Relaxed surfaces of Nd5As2O10Cl (C2/m)

Miller indices refer to the conventional cell with roughly a = 12.5 Å, b = 5.7 Å, c = 9.1 Å, beta = 116.2°. A slab's termination, or an adsorbate's site, needn't be the most stable one. Unless it was free, the lattice is the bulk crystal's, which may come from another functional.

A (001) slab (8 As, 4 Cl, 20 Nd and 40 O atoms), relaxed in r2SCAN+rVV10 with the first 34 atoms held:
72
Lattice="6.8473 0 0 -2.1526 10.322 0 0 0 31.604" pbc="T T F"
O 2.267 0.547 12.456
O 3.425 3.093 12.456
O 4.615 5.708 12.456
O -1.075 8.254 12.456
Nd 5.69 3.641 12.841
Nd 1.19 8.802 12.841
O -0.146 1.523 13.781
O 1.104 4.27 13.781
O 2.201 6.684 13.781
O 3.451 9.431 13.781
Nd 2.24 2.095 14.143
Nd 4.588 7.256 14.143
As 5.847 0.455 14.944
As 1.347 5.616 14.944
O 4.243 1.184 14.964
O -0.257 6.345 14.964
Cl 4.183 4.326 15.802
Cl -0.316 9.487 15.802
O 1.777 2.306 16.639
O 4.124 7.467 16.639
As 0.172 3.036 16.66
As 2.52 8.197 16.66
Nd 3.779 1.395 17.461
Nd -0.721 6.556 17.461
O 6.166 1.968 17.823
O 0.416 4.382 17.823
O 1.666 7.129 17.823
O 2.763 9.543 17.823
Nd 2.677 5.011 18.763
Nd -1.823 10.172 18.763
O 2.594 0.398 19.148
O 3.752 2.944 19.148
O 4.942 5.559 19.148
O -0.748 8.105 19.148
Cl 4.891 0.923 8.226
As 3.494 4.748 8.57
As -1.12 9.706 8.568
O 0.255 8.674 8.808
O 5.152 4.352 8.904
Nd 0.065 2.99 9.459
Nd 2.389 8.325 9.466
O 1.317 0.805 9.684
O 2.541 3.64 9.652
O 3.459 6.162 9.685
O 4.719 8.799 9.758
Nd 3.494 1.532 10.725
Nd -1.012 6.685 10.704
O 5.812 2.06 11.143
O 0.133 4.583 11.095
O 1.262 7.219 11.131
O 2.411 9.78 11.16
Nd 2.351 5.167 11.75
Nd -2.129 10.297 11.765
Nd 5.996 3.516 19.839
Nd 1.516 8.646 19.854
O 1.456 4.033 20.444
O 0.207 1.431 20.461
O 2.605 6.594 20.473
O 3.734 9.229 20.509
Nd 2.526 1.959 20.879
Nd 4.879 7.128 20.9
O -0.852 5.014 21.846
O 4.702 2.686 21.92
O 0.408 7.65 21.919
O 1.326 10.173 21.952
Nd 5.954 0.501 22.145
Nd 1.478 5.488 22.138
O -1.285 9.461 22.7
O 3.612 5.139 22.796
As 4.987 4.107 23.036
As 0.373 9.064 23.034
Cl 1.129 2.567 23.378

A (001) slab (12 As, 6 Cl, 30 Nd and 60 O atoms), relaxed in r2SCAN+rVV10 with the first 46 atoms held:
108
Lattice="6.8473 0 0 -2.1526 10.322 0 0 0 39.6459" pbc="T T F"
As 5.847 0.455 14.944
As 1.347 5.616 14.944
O 4.243 1.184 14.964
O -0.257 6.345 14.964
Cl 4.183 4.326 15.802
Cl -0.316 9.487 15.802
O 1.777 2.306 16.639
O 4.124 7.467 16.639
As 0.172 3.036 16.66
As 2.52 8.197 16.66
Nd 3.779 1.395 17.461
Nd -0.721 6.556 17.461
O 6.166 1.968 17.823
O 0.416 4.382 17.823
O 1.666 7.129 17.823
O 2.763 9.543 17.823
Nd 2.677 5.011 18.763
Nd -1.823 10.172 18.763
O 2.594 0.398 19.148
O 3.752 2.944 19.148
O 4.942 5.559 19.148
O -0.748 8.105 19.148
Nd 6.02 3.491 19.823
Nd 1.52 8.652 19.823
O 0.25 1.423 20.498
O 1.44 4.038 20.498
O 2.597 6.584 20.498
O 3.787 9.199 20.498
Nd 2.515 1.971 20.883
Nd 4.862 7.132 20.883
O 4.776 2.6 21.823
O -0.974 5.014 21.823
O 0.276 7.761 21.823
O 1.374 10.175 21.823
Nd 5.913 0.425 22.185
Nd 1.413 5.586 22.185
As 5.019 3.946 22.986
O 3.415 4.675 23.006
As 0.52 9.107 22.986
O -1.085 9.836 23.006
Cl 1.008 2.656 23.844
Cl 3.356 7.817 23.844
O 5.449 0.636 24.681
As 3.845 1.366 24.702
O 0.949 5.797 24.681
As -0.655 6.527 24.702
Cl 4.841 0.885 8.257
As 3.487 4.742 8.565
As -1.144 9.692 8.593
O 5.151 4.371 8.913
O 0.186 8.596 8.865
Nd 0.058 2.993 9.465
Nd 2.347 8.334 9.519
O 1.314 0.79 9.7
O 2.542 3.632 9.655
O 3.422 6.171 9.66
O 4.662 8.82 9.772
Nd -1 6.703 10.668
Nd 3.477 1.53 10.762
O 5.804 2.069 11.149
O 0.144 4.586 11.082
O 1.255 7.224 11.193
O 2.366 9.782 11.228
Nd 2.361 5.171 11.734
Nd 4.693 10.299 11.778
O 4.629 5.717 12.395
O -1.097 8.251 12.432
O 2.22 0.554 12.493
O 3.431 3.115 12.469
Nd 5.707 3.665 12.845
Nd 1.149 8.798 12.93
O -0.158 1.532 13.788
O 1.102 4.283 13.77
O 2.222 6.672 13.793
O 3.466 9.418 13.797
Nd 4.582 7.245 14.127
Nd 2.233 2.114 14.154
Nd 2.958 4.898 25.519
Nd -1.541 10.028 25.492
O 4.073 2.724 25.849
O 3.003 0.289 25.857
O 5.317 5.47 25.853
O -0.41 7.859 25.875
Nd -0.457 3.345 26.716
Nd 1.832 8.477 26.801
O 0.625 1.267 27.153
O 1.789 3.892 27.214
O 4.108 9.027 27.177
O 2.91 6.426 27.251
Nd 2.846 1.843 27.868
Nd 5.179 6.972 27.912
O 5.173 2.36 28.418
O -0.563 4.918 28.452
O 1.736 10.073 28.497
O 0.548 7.557 28.564
Nd 6.215 0.29 28.884
Nd 1.692 5.439 28.978
O 1.53 1.031 29.946
O 2.878 3.322 29.874
O 4.117 5.972 29.986
O 4.997 8.511 29.99
Nd 5.192 3.809 30.127
Nd 0.634 9.15 30.181
O 2.388 7.772 30.733
O 0.506 3.547 30.78
As 1.836 2.451 31.053
As 4.053 7.4 31.081
Cl 4.851 0.935 31.389
